Relaxed point defects in Ca2GeO4 (I41/acd)

Each is one defect in a periodic cell, named by the atoms that it adds and removes. Nearby atoms may have rearranged, and its site needn't be the most stable one. Unless it was free, the lattice is the bulk crystal's, which may come from another functional.

One O vacancy (Ca32Ge16O63), relaxed in r2SCAN:
111
Lattice="0 10.4513 0 10.4513 0 0 13.0641 13.0641 -11.9314" pbc="T T T"
O 15.613 14.414 -10.904
O 20.903 14.366 -10.858
O 13.146 16.867 -10.86
O 18.292 16.985 -10.866
O 15.679 19.58 -10.859
O 20.919 19.575 -10.855
O 13.045 22.177 -10.864
O 18.257 22.214 -10.855
Ca 15.726 17.008 -10.759
Ca 20.891 11.746 -10.711
Ca 15.678 11.825 -10.701
Ca 13.046 14.341 -10.74
Ca 18.218 14.383 -10.691
Ca 20.927 16.944 -10.712
Ca 13.067 19.584 -10.721
Ca 18.294 19.614 -10.725
O 14.158 10.219 -8.953
Ge 13.046 11.729 -8.951
O 14.491 12.879 -8.954
O 19.751 12.875 -8.958
O 11.911 13.21 -8.952
Ge 10.436 14.346 -8.951
Ge 15.487 14.522 -8.95
O 19.412 15.489 -8.95
Ge 13.149 16.901 -8.952
Ge 18.299 17.001 -8.952
O 14.623 18.04 -8.957
O 19.824 18.065 -8.963
O 11.99 18.411 -8.955
O 17.22 18.522 -8.95
Ge 10.459 19.567 -8.953
Ge 15.684 19.595 -8.951
O 19.398 10.26 -8.949
O 11.559 10.61 -8.945
O 16.755 10.663 -8.943
Ge 18.247 11.78 -8.95
O 17.078 13.273 -8.948
O 11.63 15.792 -8.945
O 16.802 15.899 -8.945
Ca 13.061 9.137 -7.187
Ca 18.285 9.168 -7.173
Ca 10.428 11.751 -7.193
Ca 15.675 11.836 -7.196
Ca 13.044 14.347 -7.167
Ca 18.214 14.39 -7.207
Ca 10.461 16.952 -7.195
O 10.461 9.11 -7.051
Ca 15.725 17.018 -7.142
O 15.672 9.122 -7.042
O 13.049 11.731 -7.038
O 7.815 11.769 -7.043
O 10.445 14.359 -7.045
O 15.606 14.415 -6.997
O 13.151 16.877 -7.044
O 7.85 16.995 -7.038
O 10.478 6.543 -4.904
O 15.714 6.554 -4.876
O 7.818 9.124 -4.891
O 13.045 9.102 -4.901
O 10.457 11.755 -4.905
O 15.697 11.773 -4.895
O 13.035 14.337 -4.896
O 7.799 14.354 -4.898
Ca 13.059 6.532 -4.755
Ca 7.834 6.554 -4.755
Ca 10.449 9.129 -4.766
Ca 5.215 9.163 -4.759
Ca 7.811 11.781 -4.756
Ca 13.036 11.763 -4.763
Ca 10.432 14.367 -4.767
Ca 5.21 14.392 -4.735
Ge 7.836 3.916 -2.985
Ge 13.057 3.916 -2.992
O 6.331 5.022 -2.956
O 11.547 5.012 -2.996
O 3.719 5.425 -3.026
O 8.941 5.424 -3.024
Ge 5.23 6.537 -2.975
Ge 10.453 6.522 -2.986
O 11.964 7.622 -2.953
O 4.123 8.044 -2.98
O 9.351 8.036 -2.987
Ge 7.834 9.14 -2.98
Ge 13.058 9.137 -2.987
O 6.321 10.245 -2.976
O 11.545 10.236 -2.997
O 3.707 10.649 -3.029
O 8.926 10.652 -3.015
Ge 10.437 11.744 -2.996
Ge 5.216 11.755 -2.986
O 11.944 12.856 -2.959
O 4.111 13.26 -2.984
O 9.34 13.26 -3.004
O 6.744 7.63 -2.942
O 6.725 12.862 -2.941
Ca 5.232 3.902 -1.213
Ca 10.467 3.884 -1.225
Ca 2.635 6.525 -1.209
Ca 7.858 6.502 -1.21
Ca 10.45 9.131 -1.212
Ca 5.213 9.153 -1.206
Ca 2.611 11.744 -1.232
Ca 7.833 11.728 -1.207
O 5.186 1.287 -1.069
O 10.415 1.277 -1.084
O 2.627 3.945 -1.093
O 7.876 3.927 -1.068
O 5.197 6.524 -1.071
O 10.431 6.498 -1.074
O 2.618 9.168 -1.075
O 7.852 9.16 -1.068
